Crystal record: BaZnSi3 (I4mm)

BaZnSi3 was modelled from BaZnAl3 (I4mm; itself a constructed crystal) by replacing Al by Si.

How was it computed?
r2SCAN: meta-GGA DFT (our DFT code), gave the structure
PBEsol: plane-wave DFT (our DFT code), relaxed for itself

Computing times, on virtual CPUs of a shared AMD EPYC server
Method | k-points | One run
r2SCAN (our DFT code) | 9×9×9 | 35 s on 1 CPU
PBEsol (our DFT code) | 9×9×9 | 31 s on 1 CPU
r2SCAN+SOC (our DFT code) | 9×9×9 | 89 s on 1 CPU
MS-PBEl (VASP) | 9×9×9 | not given
HSE06 (our DFT code) | 7×7×7 | 84 s on 2 CPUs
One run is the wall time to compute the 5-atom cell from scratch, at fixed geometry with those k-points, plus any analysis of its bands, orbitals and charges, which differs between methods.

The plasma energy is the unscreened one, from the bands' slopes on the Fermi surface, which was sampled on a fine grid of its own, and not on the k-mesh. It is not the plasmon's energy, which is shifted by transitions between bands. Among metals that have been measured, Drude fits to optical data mostly come within 10% of such values for simple and noble metals. They are up to about 40% lower for transition metals and their compounds, and lower still for strongly correlated ones. The mean over directions is a root mean square, and can be far from the value in any one direction: here the values in the basal plane and along c differ by a factor of up to 3.1. The resistivity is only the part that phonons cause in a perfect, ordered crystal, by the Boltzmann equation with harmonic phonons and no thermal expansion. In tests, half of 74 compounds measured 1.1 to 2 times r2SCAN's value, or 1.2 to 2.1 times PBEsol's, in part from their defects. A quarter measured more, carbides often several times as much, and a few about a third less than was computed. The mean over directions is the inverse of the mean conductivity, and is near a polycrystal's value.

Where are the atoms?
The crystal is tetragonal (I4mm). Its primitive cell in POSCAR format:
BaZnSi3
1.0
-4.5557 0 0
0 4.5557 0
2.2778 -2.2778 -4.9574
Si Zn Ba
3 1 1
Direct
0.3638 0.3638 0.7276
0.7503 0.2503 0.5006
0.2503 0.7503 0.5006
0.6274 0.6274 0.2547
0.9983 0.9983 0.9967

What does the calculation predict?
Property | r2SCAN | PBEsol
Formation energy (eV/atom) | −0.186 | −0.258
Volume per atom (Å³) | 20.58 | 19.83
Resistivity from phonons at 300 K (mean over directions), in μΩ cm | 20.8 | 16.3
Drude plasma energy (mean over directions), in eV | 5.97 | 5.88

It has no band gap in r2SCAN. It has none in HSE06 either.

What is known of its stability?
At 0 K, r2SCAN finds no imaginary vibration in a supercell of 135 atoms.